Relaxed structures: YOBr on BiOBr

In the stack, the two sheets are strained by up to about 3% to share a cell.

The stack (Bi10Br20O20Y10), relaxed in r2SCAN+rVV10:
60
Lattice="8.628 0 0 0 8.628 0 0 0 28.7502" pbc="T T F"
Br 4.314 0 6.969
Br 0.861 1.725 6.969
Br 6.039 3.453 6.969
Br 2.589 5.175 6.969
Br 7.767 6.903 6.969
Bi 6.904 0.863 8.579
Bi 3.451 2.589 8.579
Bi 0 4.314 8.581
Bi 5.177 6.038 8.579
Bi 1.724 7.765 8.579
O 7.764 2.587 9.848
O 1.727 3.45 9.85
O 6.902 5.178 9.848
O 0.865 6.04 9.849
O 0 0 9.852
O 2.588 0.863 9.852
O 5.176 1.725 9.851
O 4.313 4.314 9.851
O 3.451 6.903 9.852
O 6.039 7.766 9.851
Bi 4.314 0.001 11.117
Bi 0.862 1.725 11.12
Bi 6.04 3.451 11.123
Bi 2.589 5.177 11.12
Bi 7.764 6.902 11.121
Br 6.901 0.874 12.727
Br 3.446 2.593 12.738
Br 8.62 4.309 12.683
Br 5.192 6.038 12.725
Br 1.723 7.756 12.742
Br 2.032 1.038 16.186
Br 5.494 2.763 16.178
Br 0.32 4.488 16.236
Br 3.746 6.209 16.196
Br 7.214 7.92 16.188
Y 4.623 0.17 17.842
Y 8.076 1.896 17.843
Y 2.897 3.622 17.843
Y 6.35 5.348 17.843
Y 1.173 7.071 17.842
O 0.31 0.17 18.957
O 6.35 1.033 18.957
O 3.762 1.895 18.957
O 1.173 2.757 18.962
O 7.211 3.621 18.959
O 4.625 4.484 18.957
O 2.037 5.347 18.964
O 8.075 6.21 18.963
O 5.487 7.073 18.959
O 2.898 7.936 18.957
Y 2.035 1.032 20.076
Y 5.487 2.759 20.076
Y 0.31 4.484 20.076
Y 3.761 6.21 20.076
Y 7.213 7.936 20.076
Br 4.625 0.17 21.728
Br 8.074 1.895 21.727
Br 2.899 3.621 21.729
Br 6.349 5.345 21.728
Br 1.173 7.074 21.729
